Relaxed crystal structures

Mg2ScSbN4 (P2/c), relaxed in r2SCAN+rVV10:
{"group": "P2/c", "cell": {"a": 5.43, "b": 6.274, "c": 5.419, "beta": 109.38}, "sites": [["Mg", "2f", 0.5, 0.3801, 0.25], ["Mg", "2f", 0.5, 0.8708, 0.25], ["Sc", "2e", 0, 0.6208, 0.25], ["Sb", "2e", 0, 0.1305, 0.25], ["N", "4g", 0.2341, 0.1145, 0.0045], ["N", "4g", 0.2433, 0.632, 0.9902]]}

Ca2ScSbN4 (P4122), relaxed in r2SCAN+rVV10:
{"group": "P4_122", "cell": {"a": 6.611, "c": 9.33}, "sites": [["Ca", "4a", 0, 0.7525, 0], ["Ca", "4b", 0.5, 0.7532, 0], ["Sc", "4a", 0, 0.2458, 0], ["Sb", "4b", 0.5, 0.2458, 0], ["N", "8d", 0.2563, 0.0251, 0.9931], ["N", "8d", 0.2577, 0.4818, 0.9839]]}

NaCa2ScSb2N6 (C2/m), relaxed in r2SCAN+rVV10:
{"group": "C2/m", "cell": {"a": 5.564, "b": 9.719, "c": 5.86, "beta": 108.16}, "sites": [["Na", "2a", 0, 0, 0], ["Ca", "4g", 0, 0.3359, 0], ["Sc", "2d", 0, 0.5, 0.5], ["Sb", "4h", 0, 0.1658, 0.5], ["N", "4i", 0.2257, 0, 0.7081], ["N", "8j", 0.2603, 0.1749, 0.2902]]}

NaSbN2 (R-3m), relaxed in r2SCAN+rVV10:
{"group": "R-3m", "cell": {"a": 3.165, "c": 17.079}, "sites": [["Na", "3a", 0, 0, 0], ["Sb", "3b", 0, 0, 0.5], ["N", "6c", 0, 0, 0.2325]]}

Ca3MgSb2N6 (C2/m), relaxed in r2SCAN+rVV10:
{"group": "C2/m", "cell": {"a": 5.626, "b": 9.746, "c": 5.787, "beta": 108.91}, "sites": [["Ca", "2a", 0, 0, 0], ["Ca", "4g", 0, 0.3388, 0], ["Mg", "2d", 0, 0.5, 0.5], ["Sb", "4h", 0, 0.1672, 0.5], ["N", "4i", 0.2237, 0, 0.7125], ["N", "8j", 0.2539, 0.1742, 0.2851]]}

Mg8NbSb3N12 (P2), relaxed in r2SCAN:
{"group": "P2", "cell": {"a": 5.385, "b": 9.314, "c": 5.405, "beta": 109.53}, "sites": [["Mg", "1a", 0, 0.0008, 0], ["Mg", "1a", 0, 0.3356, 0], ["Mg", "1a", 0, 0.6628, 0], ["Mg", "1c", 0.5, 0.497, 0], ["Mg", "1c", 0.5, 0.8368, 0], ["Mg", "1c", 0.5, 0.1613, 0], ["Mg", "1b", 0, 0.4994, 0.5], ["Mg", "1d", 0.5, 0, 0.5], ["Nb", "1b", 0, 0.169, 0.5], ["Sb", "1b", 0, 0.8329, 0.5], ["Sb", "1d", 0.5, 0.6664, 0.5], ["Sb", "1d", 0.5, 0.3315, 0.5], ["N", "2e", 0.2294, -0.0004, 0.7399], ["N", "2e", 0.7323, 0.4985, 0.7375], ["N", "2e", 0.2472, 0.1739, 0.2645], ["N", "2e", 0.2465, 0.8256, 0.2655], ["N", "2e", 0.7463, 0.6724, 0.2645], ["N", "2e", 0.7482, 0.3239, 0.2644]]}

Mg6TaSb2N9 (C2/m), relaxed in r2SCAN:
{"group": "C2/m", "cell": {"a": 16.133, "b": 9.311, "c": 5.398, "beta": 109.53}, "sites": [["Mg", "2a", 0, 0, 0], ["Mg", "4i", 0.3336, 0, 0.0036], ["Mg", "4g", 0, 0.3365, 0], ["Mg", "8j", 0.3347, 0.336, -0.0007], ["Mg", "2d", 0, 0.5, 0.5], ["Mg", "4i", 0.1665, 0, 0.5001], ["Ta", "4h", 0, 0.1655, 0.5], ["Sb", "8j", 0.3331, 0.1672, 0.4982], ["N", "4i", 0.0747, 0, 0.737], ["N", "4i", 0.4101, 0, 0.7374], ["N", "4i", 0.7452, 0, 0.7392], ["N", "8j", 0.0813, 0.1741, 0.2653], ["N", "8j", 0.4158, 0.1743, 0.2648], ["N", "8j", 0.7497, 0.1735, 0.2655]]}

Mg6NbSb2N9 (C2/m), relaxed in r2SCAN+rVV10:
{"group": "C2/m", "cell": {"a": 16.098, "b": 9.3, "c": 5.385, "beta": 109.49}, "sites": [["Mg", "2a", 0, 0, 0], ["Mg", "4i", 0.3334, 0, 0.0031], ["Mg", "4g", 0, 0.3367, 0], ["Mg", "8j", 0.3346, 0.3357, 0.9995], ["Mg", "2d", 0, 0.5, 0.5], ["Mg", "4i", 0.1664, 0, 0.4997], ["Nb", "4h", 0, 0.165, 0.5], ["Sb", "8j", 0.3332, 0.1671, 0.4978], ["N", "4i", 0.075, 0, 0.7379], ["N", "4i", 0.4102, 0, 0.7375], ["N", "4i", 0.7456, 0, 0.7396], ["N", "8j", 0.0815, 0.1741, 0.2641], ["N", "8j", 0.4154, 0.1733, 0.2634], ["N", "8j", 0.7499, 0.1732, 0.2654]]}

Mg6NbSb2N9 (C2/m), relaxed in r2SCAN+rVV10:
{"group": "C2/m", "cell": {"a": 16.099, "b": 9.298, "c": 6.205, "beta": 125.11}, "sites": [["Mg", "2a", 0, 0, 0], ["Mg", "4i", 0.333, 0, 0.001], ["Mg", "4g", 0, 0.3359, 0], ["Mg", "8j", 0.3339, 0.3362, 0.0002], ["Mg", "2c", 0, 0, 0.5], ["Mg", "4i", 0.3332, 0, 0.4986], ["Nb", "4h", 0, 0.3349, 0.5], ["Sb", "8j", 0.166, 0.1672, 0.4983], ["N", "4i", 0.8344, 0, 0.7387], ["N", "4i", 0.5041, 0, 0.7387], ["N", "4i", 0.1691, 0, 0.738], ["N", "8j", 0.0059, 0.1737, 0.2643], ["N", "8j", 0.6719, 0.173, 0.2652], ["N", "8j", 0.3396, 0.1738, 0.2636]]}

Mg6NbSb2N9 (C2/m), relaxed in r2SCAN+rVV10:
{"group": "C2/m", "cell": {"a": 16.098, "b": 9.3, "c": 8.781, "beta": 144.68}, "sites": [["Mg", "2a", 0, 0, 0], ["Mg", "4i", 0.3328, 0, -0.0029], ["Mg", "4g", 0, 0.3357, 0], ["Mg", "8j", 0.3319, 0.3361, 0.0008], ["Mg", "2c", 0, 0, 0.5], ["Mg", "4i", 0.334, 0, 0.5012], ["Nb", "4h", 0, 0.3355, 0.5], ["Sb", "8j", 0.167, 0.1673, 0.5015], ["N", "4i", 0.3246, 0, 0.7384], ["N", "4i", 0.6544, 0, 0.7379], ["N", "4i", 0.9903, 0, 0.7388], ["N", "8j", 0.1716, 0.1729, 0.2651], ["N", "8j", 0.503, 0.1743, 0.2644], ["N", "8j", 0.8365, 0.1732, 0.2636]]}
